Relaxed surfaces of OSe2Sn9Sb6 (P31m)

Miller indices refer to the conventional cell with roughly a = 7.3 Å, c = 12.4 Å. A slab's termination, or an adsorbate's site, needn't be the most stable one. Unless it was free, the lattice is the bulk crystal's, which may come from another functional.

A (0001) slab (1 O, 6 Sb, 2 Se and 9 Sn atoms), relaxed in r2SCAN with the first 6 atoms held:
18
Lattice="7.4023 0 0 -3.7011 6.4105 0 0 0 23.4696" pbc="T T F"
Sb 4.891 0 10.742
Sb 1.256 2.175 10.742
Sb -2.445 4.236 10.742
Sn 0 0 12.049
Sn 3.701 2.137 12.176
Sn 0 4.274 12.176
Se 3.701 2.137 7.165
Se 0 4.274 7.165
O 0 0 7.756
Sn 2.167 0 8.292
Sn -1.083 1.876 8.292
Sn 2.618 4.534 8.292
Sn 0 0 14.888
Sn 3.701 2.137 15.003
Sn 0 4.274 15.003
Sb 2.428 0 16.326
Sb -1.214 2.102 16.326
Sb 2.487 4.308 16.326

A (11-22) slab (4 O, 24 Sb, 8 Se and 36 Sn atoms), relaxed in r2SCAN with the first 25 atoms held:
72
Lattice="12.8211 0 0 0 14.2079 0 0 0 26.9165" pbc="T T F"
Sn 0 5.894 11.536
Sn 4.546 6.14 11.938
Sn 8.275 6.14 11.938
Sn 4.274 0.166 12.51
Sn 8.547 0.166 12.51
Sn 0 0.031 12.592
Sb 0 9.411 12.597
Sb 4.236 9.445 12.653
Sb 8.586 9.445 12.653
O 6.411 6.213 13.155
Se 2.137 5.716 13.458
Se 10.684 5.716 13.458
Sb 0 2.534 13.884
Sb 4.326 2.582 13.962
Sb 8.495 2.582 13.962
Sn 4.274 11.943 13.994
Sn 8.547 11.943 13.994
Sn 0 11.834 14.06
Sn 6.411 7.822 14.695
Sn 1.864 8.068 15.098
Sn 10.957 8.068 15.098
Sn 2.137 2.094 15.669
Sn 10.684 2.094 15.669
Sn 6.411 1.959 15.751
Sb 6.411 11.339 15.756
Sn 4.321 8.776 7.18
Sn 8.517 8.806 7.209
Sb 4.34 11.774 7.47
Sb 8.521 11.798 7.521
Sb 12.768 11.84 7.514
Se 12.337 1.98 7.965
Sn 12.811 9.035 8.184
Sn 11.077 4.291 8.699
Sn 6.695 4.634 8.775
Sb 2.303 7.672 9.013
Sb 6.428 7.77 8.987
Sb 10.516 7.695 9.061
Sn 2.193 12.183 9.219
Sn 1.36 3.189 9.315
Sn 6.41 12.17 9.344
Sn 10.613 12.297 9.326
Se 8.828 3.877 10.294
O 12.553 4.216 10.291
Sb 2.089 0.406 10.726
Sb 6.409 0.494 10.654
Sb 10.717 0.573 10.72
Se 5.081 3.884 10.699
Sn 2.152 9.856 10.821
Sn 10.68 9.918 10.831
Sn 6.41 9.839 10.893
Sb 2.164 11.514 15.857
Sb 10.724 11.522 15.874
O 12.726 8.149 16.269
Sb 6.444 4.703 16.526
Se 8.518 7.646 16.625
Se 4.277 7.823 16.815
Sb 1.987 4.626 16.971
Sb 10.875 4.545 17.079
Sn 6.418 13.721 17.315
Sn 2.224 13.967 17.351
Sn 10.721 13.979 17.359
Sn 12.504 9.695 17.731
Sn 8.506 10.025 18.134
Sn 8.463 5.52 18.445
Sn 4.388 5.557 18.366
Sn 0.079 3.296 18.62
Sn 4.802 9.774 18.941
O 6.777 9.638 19.029
Sb 8.59 12.981 18.971
Sb 0.056 0.343 19.106
Sb 4.327 13.134 19.065
Se 10.538 9.019 19.382
